Relaxed structures from a DFT study of these cases:
- Pt in place of one Cu atom in the top plane of the Cu(110) surface
- Pt in place of one Cu atom 1.2 Å below the Cu(110) surface
- Pt in place of one Cu atom 2.5 Å below the Cu(110) surface
- Pt in place of one Cu atom 3.7 Å below the Cu(110) surface

They can include metastable forms, forms that only their symmetry keeps from distorting, and reference structures, such as a clean host or a free molecule. Many lattices were held, and may come from another functional. Learned potentials proposed many of the starting structures, and made any amorphous part.

A slab (53 Cu and 1 Pt atoms), relaxed in rev-vdW-DF2 with the first 18 atoms held:
54
Lattice="7.6515 0 0 -2.5505 7.2139 0 0 0 23.7" pbc="T T F"
Cu 0 0 5.5
Cu 3.401 1.202 5.5
Cu -0.85 2.405 5.5
Cu 2.551 3.607 5.5
Cu -1.7 4.809 5.5
Cu 1.7 6.012 5.5
Cu 5.526 0.601 6.775
Cu 1.275 1.803 6.775
Cu 4.676 3.006 6.775
Cu 0.425 4.208 6.775
Cu 3.826 5.41 6.775
Cu -0.425 6.613 6.775
Cu 0 0 8.05
Cu 3.401 1.202 8.05
Cu -0.85 2.405 8.05
Cu 2.551 3.607 8.05
Cu -1.7 4.809 8.05
Cu 1.7 6.012 8.05
Cu 5.527 0.602 9.326
Cu 1.274 1.802 9.326
Cu 4.677 3.005 9.327
Cu 0.425 4.208 9.327
Cu 3.828 5.411 9.326
Cu -0.426 6.611 9.326
Cu 0 0 10.61
Cu 3.4 1.201 10.604
Cu -0.849 2.404 10.609
Cu 2.551 3.607 10.602
Cu 5.95 4.809 10.609
Cu 1.702 6.012 10.604
Cu 5.527 0.604 11.881
Cu 1.277 1.806 11.882
Cu 4.678 3.005 11.884
Cu 0.423 4.208 11.884
Cu 3.824 5.407 11.882
Cu -0.425 6.609 11.881
Cu 0 0 13.134
Cu 3.407 1.201 13.15
Cu -0.851 2.41 13.159
Cu 2.551 3.606 13.153
Cu 5.952 4.803 13.159
Cu 1.695 6.012 13.15
Cu 1.289 1.821 14.448
Cu 3.813 5.392 14.448
Cu 5.502 0.61 14.457
Cu 4.678 3.004 14.468
Cu 0.423 4.209 14.468
Cu -0.4 6.603 14.456
Cu 3.39 1.203 15.634
Cu 2.551 3.607 15.632
Cu 1.712 6.01 15.634
Pt 0.001 0 15.693
Cu -0.854 2.423 15.662
Cu 5.956 4.79 15.662

A slab (53 Cu and 1 Pt atoms), relaxed in rev-vdW-DF2 with the first 18 atoms held:
54
Lattice="7.6515 0 0 -2.5505 7.2139 0 0 0 23.7" pbc="T T F"
Cu 0 0 5.5
Cu 3.401 1.202 5.5
Cu -0.85 2.405 5.5
Cu 2.551 3.607 5.5
Cu -1.7 4.809 5.5
Cu 1.7 6.012 5.5
Cu 5.526 0.601 6.775
Cu 1.275 1.803 6.775
Cu 4.676 3.006 6.775
Cu 0.425 4.208 6.775
Cu 3.826 5.41 6.775
Cu -0.425 6.613 6.775
Cu 0 0 8.05
Cu 3.401 1.202 8.05
Cu -0.85 2.405 8.05
Cu 2.551 3.607 8.05
Cu -1.7 4.809 8.05
Cu 1.7 6.012 8.05
Cu 5.526 0.601 9.326
Cu 1.276 1.804 9.329
Cu 4.676 3.005 9.327
Cu 0.425 4.208 9.327
Cu 3.826 5.411 9.326
Cu -0.426 6.612 9.329
Cu 0.001 0.001 10.608
Cu 3.399 1.2 10.608
Cu -0.848 2.403 10.605
Cu 2.548 3.604 10.608
Cu -1.699 4.81 10.608
Cu 1.699 6.013 10.605
Cu 5.526 0.601 11.883
Cu 1.277 1.799 11.893
Cu 4.675 3.001 11.88
Cu 0.425 4.208 11.875
Cu 3.826 5.412 11.88
Cu -0.428 6.615 11.893
Cu 0.009 0.001 13.161
Cu 3.391 1.198 13.162
Cu 6.799 2.389 13.15
Cu 2.568 3.597 13.152
Cu 5.933 4.817 13.152
Cu 1.702 6.025 13.15
Cu 5.526 0.599 14.443
Cu 4.681 3 14.444
Cu 3.82 5.411 14.444
Cu 1.285 1.775 14.514
Pt 0.424 4.206 14.541
Cu -0.435 6.637 14.514
Cu 3.448 1.217 15.648
Cu 5.054 7.195 15.648
Cu 6.744 2.351 15.679
Cu 2.633 3.606 15.676
Cu 5.868 4.805 15.675
Cu 1.757 6.06 15.679

A slab (53 Cu and 1 Pt atoms), relaxed in rev-vdW-DF2 with the first 18 atoms held:
54
Lattice="7.6515 0 0 -2.5505 7.2139 0 0 0 23.7" pbc="T T F"
Cu 0 0 5.5
Cu 3.401 1.202 5.5
Cu -0.85 2.405 5.5
Cu 2.551 3.607 5.5
Cu -1.7 4.809 5.5
Cu 1.7 6.012 5.5
Cu 5.526 0.601 6.775
Cu 1.275 1.803 6.775
Cu 4.676 3.006 6.775
Cu 0.425 4.208 6.775
Cu 3.826 5.41 6.775
Cu -0.425 6.613 6.775
Cu 0 0 8.05
Cu 3.401 1.202 8.05
Cu -0.85 2.405 8.05
Cu 2.551 3.607 8.05
Cu -1.7 4.809 8.05
Cu 1.7 6.012 8.05
Cu 5.526 0.603 9.324
Cu 1.276 1.806 9.324
Cu 4.678 3.006 9.33
Cu 0.423 4.208 9.33
Cu 3.825 5.408 9.324
Cu -0.425 6.611 9.324
Cu 0 0 10.583
Cu 3.401 1.203 10.605
Cu 6.799 2.408 10.61
Cu 2.551 3.607 10.603
Cu -1.698 4.806 10.61
Cu 1.7 6.011 10.605
Cu 5.492 0.609 11.877
Cu 1.295 1.829 11.876
Cu 4.666 3.003 11.891
Cu 0.435 4.211 11.891
Cu 3.807 5.385 11.876
Cu -0.391 6.605 11.877
Pt 0 0 13.181
Cu 3.396 1.201 13.174
Cu -0.862 2.44 13.165
Cu 2.55 3.607 13.174
Cu -1.688 4.774 13.165
Cu 1.705 6.012 13.174
Cu 5.501 0.608 14.518
Cu 1.285 1.82 14.52
Cu 4.669 3.003 14.486
Cu 0.432 4.212 14.487
Cu 3.816 5.394 14.519
Cu -0.4 6.606 14.519
Cu -0.001 0 15.732
Cu 3.4 1.206 15.664
Cu -0.855 2.419 15.653
Cu 2.551 3.607 15.658
Cu -1.696 4.795 15.654
Cu 1.701 6.008 15.664

A slab (53 Cu and 1 Pt atoms), relaxed in rev-vdW-DF2 with the first 18 atoms held:
54
Lattice="7.6515 0 0 -2.5505 7.2139 0 0 0 23.7" pbc="T T F"
Cu 0 0 5.5
Cu 3.401 1.202 5.5
Cu -0.85 2.405 5.5
Cu 2.551 3.607 5.5
Cu -1.7 4.809 5.5
Cu 1.7 6.012 5.5
Cu 5.526 0.601 6.775
Cu 1.275 1.803 6.775
Cu 4.676 3.006 6.775
Cu 0.425 4.208 6.775
Cu 3.826 5.41 6.775
Cu -0.425 6.613 6.775
Cu 0 0 8.05
Cu 3.401 1.202 8.05
Cu -0.85 2.405 8.05
Cu 2.551 3.607 8.05
Cu -1.7 4.809 8.05
Cu 1.7 6.012 8.05
Cu 5.526 0.6 9.327
Cu 1.275 1.803 9.302
Cu 4.677 3.006 9.327
Cu 0.423 4.213 9.333
Cu 3.826 5.41 9.326
Cu -0.423 6.607 9.333
Cu 3.435 1.194 10.602
Cu 6.767 2.413 10.602
Cu 2.567 3.631 10.598
Cu 5.945 4.806 10.612
Cu 1.707 6.014 10.612
Cu 5.084 7.19 10.598
Cu 5.531 0.6 11.903
Pt 1.276 1.803 11.905
Cu 4.672 3.006 11.903
Cu 0.413 4.24 11.903
Cu 3.826 5.41 11.9
Cu -0.413 6.58 11.903
Cu 3.439 1.196 13.202
Cu 6.763 2.41 13.202
Cu 2.574 3.633 13.201
Cu 5.94 4.805 13.178
Cu 1.711 6.015 13.178
Cu 5.078 7.187 13.201
Cu 5.527 0.602 14.511
Cu 1.275 1.803 14.533
Cu 4.675 3.004 14.511
Cu 0.425 4.21 14.489
Cu 3.826 5.41 14.506
Cu -0.425 6.61 14.489
Cu 0.004 0 15.674
Cu 3.393 1.197 15.675
Cu -0.842 2.409 15.675
Cu 2.547 3.606 15.674
Cu -1.693 4.809 15.654
Cu 1.694 6.01 15.654
